Relaxed crystal structures

CaAu10Zn2 (Fmmm), relaxed in r2SCAN:
{"group": "Fmmm", "cell": {"a": 5.482, "b": 13.308, "c": 13.083}, "sites": [["Ca", "4a", 0, 0, 0], ["Au", "8e", 0.25, 0.25, 0], ["Au", "16m", 0, 0.1046, 0.3881], ["Au", "16m", 0, 0.1622, 0.1757], ["Zn", "8d", 0.25, 0, 0.25]]}

LiAu5Zn2 (Pbam), relaxed in r2SCAN:
{"group": "Pbam", "cell": {"a": 5.548, "b": 11.221, "c": 4.091}, "sites": [["Li", "2a", 0, 0, 0], ["Au", "2c", 0, 0.5, 0], ["Au", "4g", 0.0228, 0.2431, 0], ["Au", "4h", 0.2133, 0.893, 0.5], ["Zn", "4h", 0.2225, 0.6335, 0.5]]}

LaAu3Zn2 (Cmcm), relaxed in r2SCAN:
{"group": "Cmcm", "cell": {"a": 10.279, "b": 8.799, "c": 5.369}, "sites": [["La", "4c", 0, 0.1923, 0.25], ["Au", "4c", 0, 0.5529, 0.25], ["Au", "8g", 0.1769, 0.786, 0.25], ["Zn", "8e", 0.2803, 0, 0]]}

Ba3Au3Zn2 (Cmcm), relaxed in r2SCAN:
{"group": "Cmcm", "cell": {"a": 4.625, "b": 12.026, "c": 17.039}, "sites": [["Ba", "4c", 0, 0.0824, 0.25], ["Ba", "8f", 0, 0.3741, 0.092], ["Au", "4c", 0, 0.7815, 0.25], ["Au", "8f", 0, 0.0924, 0.0559], ["Zn", "8f", 0, 0.334, 0.6134]]}

Ba3Au3Zn2 (Cmcm), relaxed in r2SCAN:
{"group": "Cmcm", "cell": {"a": 4.668, "b": 12.02, "c": 16.298}, "sites": [["Ba", "4c", 0, 0.1273, 0.25], ["Ba", "8f", 0, 0.4132, 0.1015], ["Au", "4c", 0, 0.8211, 0.25], ["Au", "8f", 0, 0.1325, 0.0443], ["Zn", "8f", 0, 0.7096, 0.095]]}

Ba2Au3Zn (Pmm2), relaxed in r2SCAN:
{"group": "Pmm2", "cell": {"a": 4.361, "b": 4.698, "c": 8.261}, "sites": [["Ba", "1a", 0, 0, 0], ["Ba", "1b", 0, 0.5, 0.5172], ["Zn", "1c", 0.5, 0, 0.3335], ["Au", "1c", 0.5, 0, 0.6502], ["Au", "1d", 0.5, 0.5, 0.1945], ["Au", "1d", 0.5, 0.5, 0.8504]]}

TbAu6Zn6 (Immm), relaxed in r2SCAN:
{"group": "Immm", "cell": {"a": 5.173, "b": 8.961, "c": 9.343}, "sites": [["Tb", "2a", 0, 0, 0], ["Au", "4g", 0, 0.3357, 0], ["Au", "4i", 0, 0, 0.34], ["Au", "4j", 0.5, 0, 0.1752], ["Zn", "4h", 0, 0.2576, 0.5], ["Zn", "8k", 0.25, 0.25, 0.25]]}

Ba3Au3Zn (C2/m), relaxed in r2SCAN:
{"group": "C2/m", "cell": {"a": 12.142, "b": 4.547, "c": 16.82, "beta": 108.79}, "sites": [["Ba", "4i", 0.0338, 0, 0.2737], ["Ba", "4i", 0.1705, 0, 0.5794], ["Ba", "4i", 0.3283, 0, 0.9007], ["Au", "4i", 0.0624, 0, 0.9382], ["Au", "4i", 0.319, 0, 0.2573], ["Au", "4i", 0.454, 0, 0.5745], ["Zn", "4i", 0.3923, 0, 0.1215]]}

Ba3Au3Zn (Imm2), relaxed in r2SCAN:
{"group": "Imm2", "cell": {"a": 4.55, "b": 4.648, "c": 20.983}, "sites": [["Ba", "2a", 0, 0, 0], ["Ba", "2b", 0, 0.5, 0.1872], ["Ba", "2b", 0, 0.5, 0.8245], ["Zn", "2a", 0, 0, 0.5692], ["Au", "2a", 0, 0, 0.4447], ["Au", "2b", 0, 0.5, 0.6354], ["Au", "2b", 0, 0.5, 0.3565]]}

LaAu3Zn2 (P6/mmm), relaxed in r2SCAN:
{"group": "P6/mmm", "cell": {"a": 5.781, "c": 4.11}, "sites": [["La", "1a", 0, 0, 0], ["Zn", "2c", "1/3", "2/3", 0], ["Au", "3g", 0.5, 0, 0.5]]}

Ba3Au3Zn2 (Cmcm), relaxed in PBEsol:
{"group": "Cmcm", "cell": {"a": 4.777, "b": 11.431, "c": 15.654}, "sites": [["Ba", "4c", 0, 0.1189, 0.25], ["Ba", "8f", 0, 0.4124, 0.1039], ["Au", "4c", 0, 0.813, 0.25], ["Au", "8f", 0, 0.1253, 0.0403], ["Zn", "8f", 0, 0.2898, 0.5924]]}
